Relaxed structures from a DFT study of SiH2Cl2 adsorbed on bare Ta(110)

They can include metastable forms and reference structures, such as a clean host or a free molecule. Learned potentials proposed many of the starting structures, and made any amorphous part.

A slab (Cl2H2SiTa64), relaxed in r2SCAN+rVV10 with the first 32 atoms held:
69
Lattice="11.4097 0 0 -3.8032 10.7572 0 0 0 28" pbc="T T F"
Ta 0.951 1.345 5
Ta 3.803 1.345 5
Ta 6.656 1.345 5
Ta 9.508 1.345 5
Ta 0 4.034 5
Ta 2.852 4.034 5
Ta 5.705 4.034 5
Ta 8.557 4.034 5
Ta -0.951 6.723 5
Ta 1.902 6.723 5
Ta 4.754 6.723 5
Ta 7.606 6.723 5
Ta -1.902 9.412 5
Ta 0.951 9.412 5
Ta 3.803 9.412 5
Ta 6.656 9.412 5
Ta 0 0 7.329
Ta 2.852 0 7.329
Ta 5.705 0 7.329
Ta 8.557 0 7.329
Ta -0.951 2.689 7.329
Ta 1.902 2.689 7.329
Ta 4.754 2.689 7.329
Ta 7.606 2.689 7.329
Ta -1.902 5.379 7.329
Ta 0.951 5.379 7.329
Ta 3.803 5.379 7.329
Ta 6.656 5.379 7.329
Ta -2.852 8.068 7.329
Ta 0 8.068 7.329
Ta 2.852 8.068 7.329
Ta 5.705 8.068 7.329
Ta 0.932 1.331 9.608
Ta 3.813 1.345 9.648
Ta 6.666 1.337 9.64
Ta 9.504 1.344 9.634
Ta 5.707 4.025 9.648
Ta 8.554 4.039 9.646
Ta 4.76 6.745 9.608
Ta 7.601 6.721 9.634
Ta -1.901 9.418 9.634
Ta 0.945 9.414 9.646
Ta 3.802 9.416 9.634
Ta 6.654 9.414 9.631
Ta 0 4.044 9.699
Ta 2.84 4.043 9.673
Ta -0.975 6.74 9.651
Ta 1.892 6.72 9.699
Ta 5.75 0.02 11.896
Ta 11.396 0.017 11.89
Ta 1.827 2.549 11.872
Ta 7.603 2.64 11.896
Ta 4.743 2.697 11.946
Ta 6.679 5.363 11.881
Ta 3.91 5.497 11.871
Ta 9.393 5.458 11.901
Ta -0.114 8.15 11.9
Ta 5.684 8.075 11.89
Ta 8.512 8.099 11.887
Ta -0.928 10.741 11.881
Ta 4.818 10.713 11.867
Ta 10.423 2.663 11.959
Ta 2.866 8.112 11.96
Ta 1.049 5.308 12.051
H 6.139 1.71 12.967
Si 2.97 3.951 13.63
Cl -0.71 4.414 13.794
Cl 1.306 7.266 13.794
H 2.952 3.964 15.126

A slab (Cl2H2SiTa64), relaxed in r2SCAN+rVV10 with the first 32 atoms held:
69
Lattice="11.4097 0 0 -3.8032 10.7572 0 0 0 28" pbc="T T F"
Ta 0.951 1.345 5
Ta 3.803 1.345 5
Ta 6.656 1.345 5
Ta 9.508 1.345 5
Ta 0 4.034 5
Ta 2.852 4.034 5
Ta 5.705 4.034 5
Ta 8.557 4.034 5
Ta -0.951 6.723 5
Ta 1.902 6.723 5
Ta 4.754 6.723 5
Ta 7.606 6.723 5
Ta -1.902 9.412 5
Ta 0.951 9.412 5
Ta 3.803 9.412 5
Ta 6.656 9.412 5
Ta 0 0 7.329
Ta 2.852 0 7.329
Ta 5.705 0 7.329
Ta 8.557 0 7.329
Ta -0.951 2.689 7.329
Ta 1.902 2.689 7.329
Ta 4.754 2.689 7.329
Ta 7.606 2.689 7.329
Ta -1.902 5.379 7.329
Ta 0.951 5.379 7.329
Ta 3.803 5.379 7.329
Ta 6.656 5.379 7.329
Ta -2.852 8.068 7.329
Ta 0 8.068 7.329
Ta 2.852 8.068 7.329
Ta 5.705 8.068 7.329
Ta 0.947 1.34 9.637
Ta 3.802 1.34 9.641
Ta 6.658 1.343 9.627
Ta 9.505 1.346 9.627
Ta 2.861 4.011 9.631
Ta 5.711 4.027 9.633
Ta 8.549 4.035 9.628
Ta 0.971 9.426 9.588
Ta 3.799 9.419 9.634
Ta 6.639 9.431 9.621
Ta 0.014 4.039 9.653
Ta -0.955 6.72 9.682
Ta 1.903 6.712 9.706
Ta 4.75 6.723 9.675
Ta 7.595 6.736 9.7
Ta -1.912 9.408 9.651
Ta 0.084 8.251 11.837
Ta 2.786 0.017 11.895
Ta 5.695 -0.001 11.882
Ta 8.516 0.025 11.886
Ta 11.35 0.018 11.872
Ta 1.979 2.632 11.859
Ta -0.895 2.659 11.887
Ta 4.823 2.671 11.89
Ta 7.619 2.667 11.88
Ta 3.834 5.253 11.892
Ta 9.469 5.26 11.918
Ta 5.652 8.189 11.892
Ta 6.608 5.331 11.964
Ta 0.871 5.367 12.046
Ta -2.822 8.097 12.006
Ta 2.893 8.102 11.976
H -0.567 4.28 12.996
Si -0.975 6.887 13.628
Cl 2.634 6.367 13.807
Cl 6.863 7.054 13.789
H -0.955 6.76 15.118

A slab (Cl2H2SiTa64), relaxed in r2SCAN+rVV10 with the first 32 atoms held:
69
Lattice="11.4097 0 0 -3.8032 10.7572 0 0 0 28" pbc="T T F"
Ta 0.951 1.345 5
Ta 3.803 1.345 5
Ta 6.656 1.345 5
Ta 9.508 1.345 5
Ta 0 4.034 5
Ta 2.852 4.034 5
Ta 5.705 4.034 5
Ta 8.557 4.034 5
Ta -0.951 6.723 5
Ta 1.902 6.723 5
Ta 4.754 6.723 5
Ta 7.606 6.723 5
Ta -1.902 9.412 5
Ta 0.951 9.412 5
Ta 3.803 9.412 5
Ta 6.656 9.412 5
Ta 0 0 7.329
Ta 2.852 0 7.329
Ta 5.705 0 7.329
Ta 8.557 0 7.329
Ta -0.951 2.689 7.329
Ta 1.902 2.689 7.329
Ta 4.754 2.689 7.329
Ta 7.606 2.689 7.329
Ta -1.902 5.379 7.329
Ta 0.951 5.379 7.329
Ta 3.803 5.379 7.329
Ta 6.656 5.379 7.329
Ta -2.852 8.068 7.329
Ta 0 8.068 7.329
Ta 2.852 8.068 7.329
Ta 5.705 8.068 7.329
Ta 0.952 1.337 9.613
Ta 3.797 1.339 9.633
Ta 6.654 1.349 9.649
Ta 9.516 1.34 9.631
Ta -0.002 4.027 9.626
Ta 8.552 4.034 9.649
Ta 7.609 6.731 9.633
Ta -1.909 9.418 9.649
Ta 3.809 9.417 9.626
Ta 6.663 9.415 9.614
Ta 2.865 4.043 9.662
Ta 5.702 4.036 9.702
Ta -0.965 6.732 9.65
Ta 1.89 6.731 9.679
Ta 4.749 6.708 9.662
Ta 0.938 9.423 9.65
Ta 2.826 0.033 11.899
Ta 5.674 0.034 11.891
Ta 8.587 0.009 11.881
Ta 11.407 0.004 11.861
Ta 4.751 2.616 11.936
Ta 1.913 2.656 11.872
Ta 7.659 2.652 11.879
Ta 10.461 2.661 11.882
Ta 0.87 5.276 11.912
Ta 6.724 5.406 11.935
Ta 9.466 5.397 11.891
Ta -0.055 8.107 11.941
Ta 5.739 8.068 11.872
Ta 8.517 8.083 11.899
Ta 2.921 8.177 11.911
Ta 3.704 5.447 12.082
H 2.247 4.299 12.963
H 4.3 7.205 12.962
Si 1.609 6.93 13.649
Cl 5.337 4.294 13.774
Cl 1.814 6.788 15.694

A slab (Cl2H2SiTa64), relaxed in r2SCAN+rVV10 with the first 32 atoms held:
69
Lattice="11.4097 0 0 -3.8032 10.7572 0 0 0 28" pbc="T T F"
Ta 0.951 1.345 5
Ta 3.803 1.345 5
Ta 6.656 1.345 5
Ta 9.508 1.345 5
Ta 0 4.034 5
Ta 2.852 4.034 5
Ta 5.705 4.034 5
Ta 8.557 4.034 5
Ta -0.951 6.723 5
Ta 1.902 6.723 5
Ta 4.754 6.723 5
Ta 7.606 6.723 5
Ta -1.902 9.412 5
Ta 0.951 9.412 5
Ta 3.803 9.412 5
Ta 6.656 9.412 5
Ta 0 0 7.329
Ta 2.852 0 7.329
Ta 5.705 0 7.329
Ta 8.557 0 7.329
Ta -0.951 2.689 7.329
Ta 1.902 2.689 7.329
Ta 4.754 2.689 7.329
Ta 7.606 2.689 7.329
Ta -1.902 5.379 7.329
Ta 0.951 5.379 7.329
Ta 3.803 5.379 7.329
Ta 6.656 5.379 7.329
Ta -2.852 8.068 7.329
Ta 0 8.068 7.329
Ta 2.852 8.068 7.329
Ta 5.705 8.068 7.329
Ta 0.947 1.349 9.629
Ta 3.803 1.343 9.627
Ta 6.654 1.334 9.627
Ta 9.509 1.358 9.634
Ta -0.011 4.04 9.639
Ta 2.828 4.022 9.6
Ta -0.95 6.74 9.632
Ta -1.905 9.416 9.627
Ta 0.941 9.429 9.649
Ta 6.662 9.42 9.632
Ta 5.706 4.03 9.656
Ta 8.56 4.038 9.685
Ta 1.902 6.738 9.7
Ta 4.748 6.726 9.678
Ta 7.61 6.717 9.659
Ta 3.792 9.402 9.653
Ta 3.722 5.22 11.85
Ta -0.003 0.04 11.886
Ta 2.8 0.011 11.88
Ta 8.525 0.02 11.882
Ta 5.644 0.063 11.864
Ta 7.576 2.615 11.937
Ta -0.911 2.676 11.874
Ta 1.884 2.686 11.886
Ta 4.771 2.654 11.872
Ta -1.86 5.43 11.917
Ta -2.836 8.093 11.876
Ta -0.07 8.143 11.911
Ta 5.762 8.151 11.923
Ta 0.905 5.367 11.97
Ta 6.621 5.392 11.995
Ta 2.95 8.076 12.055
H 4.384 9.157 12.994
Cl 8.241 4.265 13.749
Si 4.853 6.535 13.661
Cl 1.251 7.114 13.808
H 4.747 6.608 15.151

A slab (Cl2H2SiTa64), relaxed in r2SCAN+rVV10 with the first 32 atoms held:
69
Lattice="11.4097 0 0 -3.8032 10.7572 0 0 0 28" pbc="T T F"
Ta 0.951 1.345 5
Ta 3.803 1.345 5
Ta 6.656 1.345 5
Ta 9.508 1.345 5
Ta 0 4.034 5
Ta 2.852 4.034 5
Ta 5.705 4.034 5
Ta 8.557 4.034 5
Ta -0.951 6.723 5
Ta 1.902 6.723 5
Ta 4.754 6.723 5
Ta 7.606 6.723 5
Ta -1.902 9.412 5
Ta 0.951 9.412 5
Ta 3.803 9.412 5
Ta 6.656 9.412 5
Ta 0 0 7.329
Ta 2.852 0 7.329
Ta 5.705 0 7.329
Ta 8.557 0 7.329
Ta -0.951 2.689 7.329
Ta 1.902 2.689 7.329
Ta 4.754 2.689 7.329
Ta 7.606 2.689 7.329
Ta -1.902 5.379 7.329
Ta 0.951 5.379 7.329
Ta 3.803 5.379 7.329
Ta 6.656 5.379 7.329
Ta -2.852 8.068 7.329
Ta 0 8.068 7.329
Ta 2.852 8.068 7.329
Ta 5.705 8.068 7.329
Ta 3.813 1.339 9.639
Ta 0.974 1.357 9.6
Ta 0 4.036 9.627
Ta 2.856 4.03 9.629
Ta 5.703 4.021 9.635
Ta 8.558 4.044 9.627
Ta -0.941 6.708 9.649
Ta 1.904 6.721 9.627
Ta 4.747 6.717 9.631
Ta 0.949 9.396 9.632
Ta 6.652 1.341 9.685
Ta 9.506 1.349 9.655
Ta 7.617 6.733 9.652
Ta -1.902 9.398 9.7
Ta 3.799 9.419 9.66
Ta 6.661 9.41 9.679
Ta 0.081 0.16 11.851
Ta 1.918 2.694 11.885
Ta 4.713 2.703 11.874
Ta 10.441 2.725 11.872
Ta 7.637 2.763 11.937
Ta -1.842 5.316 11.865
Ta 3.805 5.341 11.885
Ta 1.002 5.37 11.88
Ta 6.687 5.36 11.882
Ta 0.067 7.995 11.912
Ta 2.834 8.043 11.877
Ta 5.647 7.985 11.924
Ta 1.858 10.706 11.918
Ta 2.896 0.015 11.971
Ta 4.787 10.746 11.994
Ta 8.458 8.059 12.055
H 7.023 6.978 12.994
Cl 6.974 1.111 13.75
Si 6.552 9.603 13.661
Cl -1.26 9.026 13.81
H 6.678 9.538 15.15

A slab (Cl2H2SiTa64), relaxed in r2SCAN+rVV10 with the first 32 atoms held:
69
Lattice="11.4097 0 0 -3.8032 10.7572 0 0 0 28" pbc="T T F"
Ta 0.951 1.345 5
Ta 3.803 1.345 5
Ta 6.656 1.345 5
Ta 9.508 1.345 5
Ta 0 4.034 5
Ta 2.852 4.034 5
Ta 5.705 4.034 5
Ta 8.557 4.034 5
Ta -0.951 6.723 5
Ta 1.902 6.723 5
Ta 4.754 6.723 5
Ta 7.606 6.723 5
Ta -1.902 9.412 5
Ta 0.951 9.412 5
Ta 3.803 9.412 5
Ta 6.656 9.412 5
Ta 0 0 7.329
Ta 2.852 0 7.329
Ta 5.705 0 7.329
Ta 8.557 0 7.329
Ta -0.951 2.689 7.329
Ta 1.902 2.689 7.329
Ta 4.754 2.689 7.329
Ta 7.606 2.689 7.329
Ta -1.902 5.379 7.329
Ta 0.951 5.379 7.329
Ta 3.803 5.379 7.329
Ta 6.656 5.379 7.329
Ta -2.852 8.068 7.329
Ta 0 8.068 7.329
Ta 2.852 8.068 7.329
Ta 5.705 8.068 7.329
Ta 0.951 1.332 9.615
Ta 6.658 1.347 9.629
Ta 3.809 1.352 9.637
Ta 9.513 1.354 9.615
Ta -0.011 4.027 9.631
Ta 2.862 4.037 9.638
Ta 8.55 4.039 9.618
Ta 7.607 6.708 9.63
Ta 5.707 4.03 9.651
Ta -0.954 6.728 9.657
Ta 1.902 6.716 9.668
Ta 4.758 6.706 9.663
Ta -1.896 9.406 9.692
Ta 0.958 9.409 9.658
Ta 3.825 9.415 9.668
Ta 6.674 9.405 9.65
Ta 0.015 0.034 11.836
Ta 5.672 0.044 11.842
Ta 8.62 0.097 11.943
Ta 1.933 2.643 11.863
Ta 4.786 2.667 11.884
Ta 7.624 2.703 11.87
Ta 10.419 2.66 11.89
Ta 0.89 5.284 11.911
Ta 6.657 5.369 11.895
Ta 9.481 5.361 11.87
Ta 5.795 8.015 11.904
Ta 8.519 7.985 11.942
Ta 2.903 0.049 11.955
Ta 3.717 5.375 11.986
Ta 0.063 8.046 12.01
Ta 2.921 8.133 11.967
H 2.29 4.275 12.944
Si 1.726 6.831 13.73
Cl -1.573 9.165 13.767
Cl 4.401 9.186 13.777
H 1.813 6.723 15.217

A slab (Cl2H2SiTa64), relaxed in r2SCAN+rVV10 with the first 32 atoms held:
69
Lattice="11.4097 0 0 -3.8032 10.7572 0 0 0 28" pbc="T T F"
Ta 0.951 1.345 5
Ta 3.803 1.345 5
Ta 6.656 1.345 5
Ta 9.508 1.345 5
Ta 0 4.034 5
Ta 2.852 4.034 5
Ta 5.705 4.034 5
Ta 8.557 4.034 5
Ta -0.951 6.723 5
Ta 1.902 6.723 5
Ta 4.754 6.723 5
Ta 7.606 6.723 5
Ta -1.902 9.412 5
Ta 0.951 9.412 5
Ta 3.803 9.412 5
Ta 6.656 9.412 5
Ta 0 0 7.329
Ta 2.852 0 7.329
Ta 5.705 0 7.329
Ta 8.557 0 7.329
Ta -0.951 2.689 7.329
Ta 1.902 2.689 7.329
Ta 4.754 2.689 7.329
Ta 7.606 2.689 7.329
Ta -1.902 5.379 7.329
Ta 0.951 5.379 7.329
Ta 3.803 5.379 7.329
Ta 6.656 5.379 7.329
Ta -2.852 8.068 7.329
Ta 0 8.068 7.329
Ta 2.852 8.068 7.329
Ta 5.705 8.068 7.329
Ta 0.949 1.346 9.619
Ta 3.786 1.351 9.647
Ta 9.512 1.365 9.615
Ta -0.006 4.037 9.626
Ta 2.851 4.034 9.626
Ta 5.696 4.026 9.636
Ta 8.55 4.04 9.63
Ta 1.886 6.713 9.629
Ta -1.899 9.423 9.625
Ta 6.645 1.343 9.696
Ta -0.963 6.728 9.657
Ta 4.756 6.726 9.659
Ta 7.602 6.721 9.69
Ta 0.958 9.426 9.658
Ta 3.794 9.426 9.665
Ta 6.647 9.412 9.652
Ta 0.023 0.012 11.857
Ta 2.799 0.03 11.872
Ta 8.649 0.098 11.871
Ta -0.941 2.721 11.888
Ta 1.874 2.71 11.866
Ta 4.671 2.721 11.916
Ta 3.794 5.345 11.862
Ta 6.627 5.339 11.926
Ta 9.522 5.332 11.87
Ta 0.916 5.381 11.914
Ta 2.753 7.955 11.934
Ta -2.809 8.122 11.931
Ta -0.059 8.132 11.874
Ta 7.618 2.741 11.961
Ta 5.625 8.122 11.999
Ta 1.932 10.689 12.025
H 2.383 6.273 12.984
Si 3.85 9.387 13.678
Cl 6.101 1.843 13.8
Cl 7.196 7.014 13.754
H 3.884 9.473 15.171

A slab (Cl2H2SiTa64), relaxed in rev-vdW-DF2 with the first 32 atoms held:
69
Lattice="11.4314 0 0 -3.8105 10.7776 0 0 0 28.0532" pbc="T T F"
Ta 0.953 1.348 5.01
Ta 3.81 1.348 5.01
Ta 6.669 1.348 5.01
Ta 9.526 1.348 5.01
Ta 0 4.042 5.01
Ta 2.857 4.042 5.01
Ta 5.716 4.042 5.01
Ta 8.573 4.042 5.01
Ta -0.953 6.736 5.01
Ta 1.906 6.736 5.01
Ta 4.763 6.736 5.01
Ta 7.621 6.736 5.01
Ta -1.906 9.43 5.01
Ta 0.953 9.43 5.01
Ta 3.81 9.43 5.01
Ta 6.669 9.43 5.01
Ta 0 0 7.343
Ta 2.857 0 7.343
Ta 5.716 0 7.343
Ta 8.573 0 7.343
Ta -0.953 2.694 7.343
Ta 1.906 2.694 7.343
Ta 4.763 2.694 7.343
Ta 7.621 2.694 7.343
Ta -1.906 5.389 7.343
Ta 0.953 5.389 7.343
Ta 3.81 5.389 7.343
Ta 6.669 5.389 7.343
Ta -2.857 8.083 7.343
Ta 0 8.083 7.343
Ta 2.857 8.083 7.343
Ta 5.716 8.083 7.343
Ta 0.953 1.346 9.639
Ta 9.53 1.368 9.632
Ta -0.005 4.044 9.644
Ta 2.86 4.041 9.648
Ta 8.568 4.047 9.647
Ta 1.891 6.725 9.646
Ta -1.9 9.438 9.645
Ta 6.658 1.344 9.716
Ta 3.797 1.351 9.667
Ta 5.711 4.034 9.657
Ta -0.964 6.741 9.674
Ta 4.766 6.738 9.677
Ta 7.615 6.735 9.712
Ta 0.963 9.441 9.676
Ta 3.799 9.443 9.683
Ta 6.661 9.427 9.671
Ta 0.028 0.005 11.875
Ta 2.814 0.027 11.892
Ta 8.667 0.095 11.893
Ta -0.942 2.714 11.906
Ta 1.88 2.712 11.886
Ta 4.681 2.728 11.931
Ta -1.882 5.336 11.881
Ta 0.924 5.392 11.932
Ta 3.814 5.356 11.882
Ta -0.054 8.142 11.893
Ta 7.642 2.738 11.977
Ta 6.649 5.351 11.953
Ta 2.759 7.972 11.955
Ta -2.818 8.126 11.955
Ta 5.629 8.139 12.019
Ta 1.941 10.708 12.043
H 2.399 6.283 13.012
Si 3.851 9.411 13.714
Cl 6.104 1.853 13.83
Cl 7.163 7.06 13.798
H 3.889 9.486 15.217

A slab (Cl2H2SiTa64), relaxed in vdW-DF2 with the first 32 atoms held:
69
Lattice="11.7143 0 0 -3.9048 11.0444 0 0 0 28.7476" pbc="T T F"
Ta 0.976 1.381 5.134
Ta 3.905 1.381 5.134
Ta 6.834 1.381 5.134
Ta 9.762 1.381 5.134
Ta 0 4.142 5.134
Ta 2.928 4.142 5.134
Ta 5.857 4.142 5.134
Ta 8.786 4.142 5.134
Ta -0.976 6.902 5.134
Ta 1.953 6.902 5.134
Ta 4.881 6.902 5.134
Ta 7.809 6.902 5.134
Ta -1.953 9.663 5.134
Ta 0.976 9.663 5.134
Ta 3.905 9.663 5.134
Ta 6.834 9.663 5.134
Ta 0 0 7.525
Ta 2.928 0 7.525
Ta 5.857 0 7.525
Ta 8.786 0 7.525
Ta -0.976 2.761 7.525
Ta 1.953 2.761 7.525
Ta 4.881 2.761 7.525
Ta 7.809 2.761 7.525
Ta -1.953 5.523 7.525
Ta 0.976 5.523 7.525
Ta 3.905 5.523 7.525
Ta 6.834 5.523 7.525
Ta -2.928 8.283 7.525
Ta 0 8.283 7.525
Ta 2.928 8.283 7.525
Ta 5.857 8.283 7.525
Ta 0.976 1.381 9.874
Ta 3.891 1.383 9.905
Ta 9.764 1.404 9.867
Ta -0.007 4.146 9.885
Ta 2.931 4.138 9.884
Ta 5.851 4.133 9.9
Ta 8.776 4.148 9.885
Ta -0.989 6.909 9.911
Ta 1.937 6.892 9.878
Ta 4.884 6.905 9.916
Ta -1.949 9.672 9.886
Ta 0.988 9.674 9.913
Ta 3.893 9.676 9.925
Ta 6.824 9.664 9.909
Ta 6.825 1.377 9.961
Ta 7.802 6.905 9.955
Ta 0.031 0.014 12.158
Ta 2.884 0.027 12.183
Ta 8.882 0.099 12.192
Ta -0.976 2.78 12.192
Ta 1.929 2.779 12.172
Ta 4.784 2.793 12.218
Ta -1.922 5.463 12.162
Ta 0.951 5.536 12.218
Ta 3.91 5.477 12.163
Ta 6.81 5.493 12.237
Ta -2.889 8.334 12.247
Ta -0.064 8.345 12.175
Ta 7.836 2.819 12.269
Ta 2.827 8.172 12.253
Ta 5.749 8.358 12.3
Ta 1.984 10.955 12.326
H 2.476 6.425 13.289
Si 3.937 9.651 14.024
Cl 6.242 1.94 14.203
Cl 7.314 7.255 14.17
H 3.981 9.709 15.518
